Relaxed surfaces of TiCuGe (Pnma)

Miller indices refer to the conventional cell with roughly a = 6.3 Å, b = 3.8 Å, c = 7.2 Å. A slab's termination, or an adsorbate's site, needn't be the most stable one. Unless it was free, the lattice is the bulk crystal's, which may come from another functional.

A (210) slab (20 Cu, 20 Ge and 20 Ti atoms), relaxed in r2SCAN:
60
Lattice="7.2463 0 0 0 9.8468 0 0 0 25.7012" pbc="T T F"
Ge 4.514 0.28 7.307
Ge 6.355 5.203 7.307
Ti 5.802 2.635 7.693
Ti 5.067 7.558 7.693
Cu 4.031 4.701 7.934
Cu 6.839 9.624 7.934
Cu 3.211 2.202 8.095
Cu 0.413 7.126 8.095
Ge 0.9 1.718 8.416
Ge 2.724 6.642 8.416
Ti 1.289 4.34 8.532
Ti 2.334 9.264 8.532
Ge 4.482 3.239 9.844
Ge 6.387 8.163 9.844
Ti 4.972 0.645 9.967
Ti 5.897 5.569 9.967
Cu 6.832 2.734 10.279
Cu 4.037 7.657 10.279
Cu 0.475 0.206 10.502
Cu 3.148 5.129 10.502
Ti 2.279 2.274 10.912
Ti 1.344 7.198 10.912
Ge 0.86 4.602 11.084
Ge 2.763 9.525 11.084
Ge 6.398 1.259 12.199
Ge 4.471 6.182 12.199
Ti 4.967 3.587 12.391
Ti 5.902 8.511 12.391
Cu 4.105 0.798 12.721
Cu 6.765 5.721 12.721
Cu 0.482 3.073 12.98
Cu 3.141 7.997 12.98
Ti 1.344 0.284 13.31
Ti 2.279 5.207 13.31
Ge 2.775 2.612 13.502
Ge 0.848 7.536 13.502
Ge 6.386 4.193 14.617
Ge 4.483 9.116 14.617
Ti 5.902 1.597 14.789
Ti 4.967 6.52 14.789
Cu 4.098 3.665 15.199
Cu 6.772 8.589 15.199
Cu 3.209 1.137 15.422
Cu 0.414 6.061 15.422
Ti 1.349 3.226 15.734
Ti 2.274 8.149 15.734
Ge 0.859 0.632 15.857
Ge 2.764 5.555 15.857
Ti 5.957 4.454 17.169
Ti 4.912 9.378 17.169
Ge 4.523 2.153 17.286
Ge 6.347 7.076 17.286
Cu 6.834 1.669 17.606
Cu 4.036 6.592 17.606
Cu 3.215 4.094 17.767
Cu 0.408 9.017 17.767
Ti 2.179 1.236 18.008
Ti 1.444 6.16 18.008
Ge 0.891 3.591 18.394
Ge 2.732 8.515 18.394

A (112) slab (20 Cu, 20 Ge and 20 Ti atoms), relaxed in r2SCAN:
60
Lattice="7.3253 0 0 -3.3847 9.732 0 0 0 25.6717" pbc="T T F"
Ge -0.764 7.277 7.292
Ge 2.188 4.809 7.379
Cu 0.754 9.091 7.547
Cu 1.382 2.558 7.851
Ti 4.186 6.469 7.856
Ti 6.089 1.628 8.001
Cu 4.39 3.775 8.028
Ge 3.528 1.565 8.344
Ti -0.356 4.714 8.257
Ge 3.023 8.77 8.333
Ti -1.818 9.493 8.402
Cu 1.447 6.845 8.545
Cu -1.015 7.116 9.727
Ge 0.202 2.75 9.892
Ge 4.84 5.205 9.943
Ti 2.304 4.467 10.069
Ti 0.88 9.252 10.146
Cu 6.958 0.431 10.308
Cu 2.322 1.62 10.465
Ti 4.963 2.566 10.553
Ti 3.551 7.416 10.716
Ge 1.052 6.635 10.944
Ge -1.627 9.086 11.013
Cu -0.402 4.733 11.105
Ge 5.56 0.603 12.237
Cu 4.339 4.98 12.241
Ge 2.865 3.11 12.256
Ti 0.363 2.279 12.519
Ti -1.081 7.066 12.617
Cu 1.649 8.08 12.763
Cu -3.064 9.216 12.908
Ti 3.051 0.498 13.055
Ti 1.607 5.284 13.152
Cu 4.957 2.584 13.431
Ge -0.894 4.454 13.416
Ge 3.736 6.961 13.435
Cu 2.372 2.831 14.567
Ge 0.919 0.929 14.727
Ge 0.212 8.21 14.658
Ti 5.745 0.147 14.956
Ti 4.332 4.998 15.119
Cu -0.352 5.943 15.207
Cu 2.338 7.133 15.363
Ti -2.294 8.044 15.526
Ti -0.334 3.097 15.602
Ge 4.456 2.359 15.729
Ge 1.768 4.814 15.78
Cu 2.985 0.448 15.945
Cu 0.523 0.718 17.127
Ge -1.557 5.999 17.328
Ti 0.404 7.803 17.27
Ge 2.888 8.526 17.338
Ti 2.326 2.849 17.415
Cu 4.906 3.788 17.644
Ti 3.207 5.936 17.671
Ti 5.11 1.094 17.815
Cu 0.588 5.006 17.821
Cu -2.168 8.205 18.124
Ge -0.217 2.755 18.293
Ge 2.735 0.286 18.38

A (013) slab (24 Cu, 24 Ge and 24 Ti atoms), relaxed in r2SCAN:
72
Lattice="6.2632 0 0 0 13.5058 0 0 0 25.6902" pbc="T T F"
Ge 1.561 3.412 7.358
Ge 1.571 10.165 7.358
Ti 0.02 1.294 7.676
Cu 0.912 5.682 7.739
Ti 3.112 8.047 7.676
Cu 2.219 12.435 7.739
Cu 5.405 3.775 7.833
Ge 4.785 6.127 7.755
Cu 3.99 10.528 7.833
Ge 4.61 12.88 7.755
Ti 3.252 1.601 8.253
Ti 6.143 8.354 8.253
Ti 3.038 4.678 9.2
Ti 0.094 11.431 9.2
Ge 1.441 0.304 9.587
Ge 1.69 7.057 9.587
Cu 1.022 2.706 9.68
Cu 2.11 9.459 9.68
Cu 5.221 0.438 9.916
Ge 4.822 2.832 9.944
Cu 4.174 7.191 9.916
Ge 4.573 9.585 9.944
Ti 6.139 5.219 10.203
Ti 3.256 11.972 10.203
Ti 2.997 1.512 11.407
Ti 0.134 8.265 11.407
Ge 1.672 3.887 11.62
Ge 1.46 10.64 11.62
Cu 2.224 6.179 11.712
Cu 0.908 12.932 11.712
Cu 4.097 4.079 11.894
Cu 5.298 10.832 11.894
Ge 4.647 6.399 12.084
Ge 4.748 13.151 12.084
Ti 6.115 2.035 12.2
Ti 3.28 8.787 12.2
Ti 0.149 5.059 13.49
Ti 2.983 11.812 13.49
Ge 1.617 0.695 13.606
Ge 1.515 7.448 13.606
Cu 2.166 3.015 13.796
Cu 0.965 9.767 13.796
Cu 4.039 0.915 13.978
Cu 5.356 7.668 13.978
Ge 4.591 3.207 14.07
Ge 4.803 9.96 14.07
Ti 3.266 5.582 14.283
Ti 6.129 12.335 14.283
Ti 0.124 1.875 15.487
Ti 3.008 8.628 15.487
Ge 1.441 4.262 15.746
Ge 1.69 11.015 15.746
Cu 1.042 6.656 15.774
Cu 2.089 13.409 15.774
Cu 5.241 4.388 16.011
Cu 4.154 11.141 16.011
Ge 4.573 0.037 16.103
Ge 4.822 6.79 16.103
Ti 3.226 2.416 16.49
Ti 6.169 9.169 16.49
Ti 3.012 5.492 17.437
Ti 0.12 12.245 17.437
Ge 1.478 0.967 17.936
Cu 0.859 3.319 17.857
Ge 1.653 7.72 17.936
Cu 2.273 10.072 17.857
Cu 5.351 1.411 17.951
Ti 6.243 5.8 18.014
Cu 4.044 8.164 17.951
Ti 3.152 12.553 18.014
Ge 4.703 3.682 18.332
Ge 4.692 10.435 18.332

A (001) slab (8 Cu, 8 Ge and 8 Ti atoms), relaxed in r2SCAN with the first 9 atoms held:
24
Lattice="3.7991 0 0 0 6.2632 0 0 0 28.8327" pbc="T T F"
Cu 0.95 0.956 11.947
Ge 0.95 4.78 12.307
Ti 2.849 2.999 12.798
Ti 2.849 6.13 13.745
Ge 0.95 1.648 14.236
Cu 0.95 4.087 14.596
Cu 2.849 2.176 15.57
Ge 2.849 4.615 15.93
Ti 0.95 0.133 16.421
Cu 0.95 3.51 7.68
Cu 2.849 2.173 8.371
Ge 2.849 4.754 8.528
Ti 0.95 0.162 9.22
Ti 0.95 3.236 10.131
Ge 2.849 1.455 10.641
Cu 2.849 5.239 10.909
Ti 0.95 3.315 17.404
Ge 2.849 1.489 17.835
Cu 2.849 5.284 18.259
Cu 0.95 0.886 19.08
Ge 0.95 4.728 19.774
Ti 2.849 2.921 20.057
Ti 2.849 0.024 20.798
Ge 0.95 1.66 21.39
